Relaxed surfaces of NaSi2N3 (Imm2)

Miller indices refer to the conventional cell with roughly a = 9.2 Å, b = 3.0 Å, c = 4.6 Å. A slab's termination, or an adsorbate's site, needn't be the most stable one. Unless it was free, the lattice is the bulk crystal's, which may come from another functional.

A (110) slab (15 N, 5 Na and 10 Si atoms), relaxed in r2SCAN+rVV10 with the first 11 atoms held:
30
Lattice="4.5712 0 0 -2.2856 4.9426 0 0 0 28.2572" pbc="T T F"
N -0.436 3.63 11.622
Si 2.292 0.215 12.098
N 0.908 1.255 12.423
Na 2.259 3.192 13.026
N 3.194 0.187 13.63
Si 0.007 1.227 13.954
N -0.436 2.754 14.431
Si 0.007 4.282 14.907
N 0.908 0.379 15.231
Na 2.259 2.317 15.835
N 0.908 4.254 16.439
Na -2.143 4.674 7.122
N 3.079 2.581 8.302
N 0.293 4.751 8.447
Si -0.006 3.148 8.677
Si 2.454 1.307 9.25
N 0.903 2.053 9.681
Na 2.26 4.19 10.139
N 3.184 1.079 10.86
Si -0.002 2.073 11.21
Si 0.073 0.229 16.825
N -0.197 1.692 17.595
Si 0.09 3.383 17.684
N -1.419 4.101 17.847
N 0.91 3.282 19.177
Si 2.507 3.82 19.522
Si -0.028 1.823 19.587
N 0.348 0.368 20.28
N 3.21 2.519 20.3
Na 2.541 0.339 21.071

A (110) slab (30 N, 10 Na and 20 Si atoms), relaxed in r2SCAN+rVV10 with the first 26 atoms held:
60
Lattice="4.5712 0 0 0 9.8853 0 0 0 28.8611" pbc="T T F"
N 4.135 3.63 11.622
N 1.849 8.572 11.622
Si 2.292 0.215 12.098
Si 0.007 5.157 12.098
N 0.908 1.255 12.423
N 3.194 6.197 12.423
Na 2.259 3.192 13.026
Na 4.545 8.135 13.026
N 3.194 0.187 13.63
N 0.908 5.13 13.63
Si 0.007 1.227 13.954
Si 2.292 6.17 13.954
N 4.135 2.754 14.431
N 1.849 7.697 14.431
Si 0.007 4.282 14.907
Si 2.292 9.225 14.907
N 0.908 0.379 15.231
N 3.194 5.322 15.231
Na 2.259 2.317 15.835
Na 4.545 7.259 15.835
N 0.908 4.254 16.439
N 3.194 9.197 16.439
Si 0.007 0.352 16.763
Si 2.292 5.294 16.763
N 4.135 1.879 17.239
N 1.849 6.822 17.239
Na 0.116 9.837 7.365
N 3.194 2.41 8.221
N 0.728 7.549 8.329
N 0.212 4.744 8.549
N 2.534 9.663 8.475
Si 4.563 3.153 8.682
Si 2.203 8.085 8.744
Si 0.125 6.249 9.25
Si 2.485 1.292 9.259
N 0.962 2.091 9.683
Na 2.343 4.383 9.694
N 3.144 6.991 9.694
Na 4.495 9.072 10.198
N 3.215 1.059 10.872
N 0.872 6.046 10.879
Si 0.02 2.092 11.19
Si 2.264 7.003 11.216
Si 4.549 3.448 17.645
Si 2.306 8.36 17.672
N 3.157 4.406 17.982
N 0.929 9.393 17.989
Na 2.209 1.38 18.664
N 0.858 3.461 19.168
Na 0.058 6.068 19.167
N 3.247 8.361 19.178
Si 2.41 4.202 19.611
Si 0.199 9.16 19.602
Si 4.489 2.367 20.117
Si 2.277 7.298 20.179
N 2.498 5.707 20.312
N 0.249 0.789 20.387
N 3.013 2.903 20.532
N 0.909 8.041 20.64
Na 2.402 0.615 21.496

A (010) slab (21 N, 7 Na and 14 Si atoms), relaxed in r2SCAN+rVV10:
42
Lattice="4.5712 0 0 0 9.4375 0 0 0 23.6444" pbc="T T F"
Na 3.624 0 6.771
N 0.276 4.719 7.029
N 3.201 2.322 7.486
N 3.201 7.116 7.486
Si 4.535 3.244 7.68
Si 4.535 6.193 7.68
Na 2.258 4.719 8.446
N 2.022 0 8.594
Si 2.365 1.635 8.829
Si 2.365 7.803 8.829
N 0.956 2.697 8.979
N 0.956 6.741 8.979
Na 0.047 0 10.077
N 4.034 4.719 10.207
N 3.203 1.965 10.383
Si 4.549 3.108 10.386
Si 4.549 6.33 10.386
N 3.203 7.473 10.383
N 1.674 0 11.822
Si 2.265 1.569 11.822
N 0.915 2.766 11.822
Na 2.269 4.719 11.822
N 0.915 6.671 11.822
Si 2.265 7.868 11.822
N 3.203 1.965 13.261
Si 4.549 3.108 13.258
Si 4.549 6.33 13.258
N 3.203 7.473 13.261
N 4.034 4.719 13.437
Na 0.047 0 13.568
N 0.956 2.697 14.665
N 0.956 6.741 14.665
Si 2.365 1.635 14.815
Si 2.365 7.803 14.815
N 2.022 0 15.05
Na 2.258 4.719 15.199
Si 4.535 3.244 15.964
Si 4.535 6.193 15.964
N 3.201 2.322 16.158
N 3.201 7.116 16.158
N 0.276 4.719 16.615
Na 3.624 0 16.874

A (112) slab (18 N, 6 Na and 12 Si atoms), relaxed in r2SCAN+rVV10 with the first 14 atoms held:
36
Lattice="5.4455 0 0 -1.938 6.5728 0 0 0 24.8958" pbc="T T F"
Si -1.116 5.857 10.395
Na 1.6 4.43 10.955
N 3.141 1.642 11.299
N 0.415 2.441 11.524
Si 4.289 2.972 11.567
N -0.725 6.337 12.061
Si 1.616 1.492 12.168
Na 4.332 0.066 12.728
N 3.935 3.85 13.071
N 1.21 4.65 13.296
Si -0.363 5.181 13.339
N 2.007 1.973 13.834
Si 2.41 3.701 13.94
Na -0.319 2.275 14.501
Na 2.941 6.299 7.344
N -0.962 4.551 7.563
N 1.83 4.124 8.324
Si 0.428 4.916 8.333
N 3.569 1.956 8.479
Si 3.45 3.636 8.567
Na 0.784 1.993 8.901
N 0.317 6.217 9.473
Si 3.517 0.858 9.742
N 4.946 0.045 9.829
N 4.024 4.133 10.288
N -0.704 6.02 14.873
N 3.984 0.352 15.084
Si 2.372 0.769 15.062
N 2.778 4.161 15.659
Si 3.204 5.899 15.763
N 1.983 1.659 16.641
Si 3.171 2.921 16.772
Na 0.314 5.048 17.102
Si 0.358 1.387 17.199
N -0.656 2.719 17.163
N 3.565 6.354 17.373
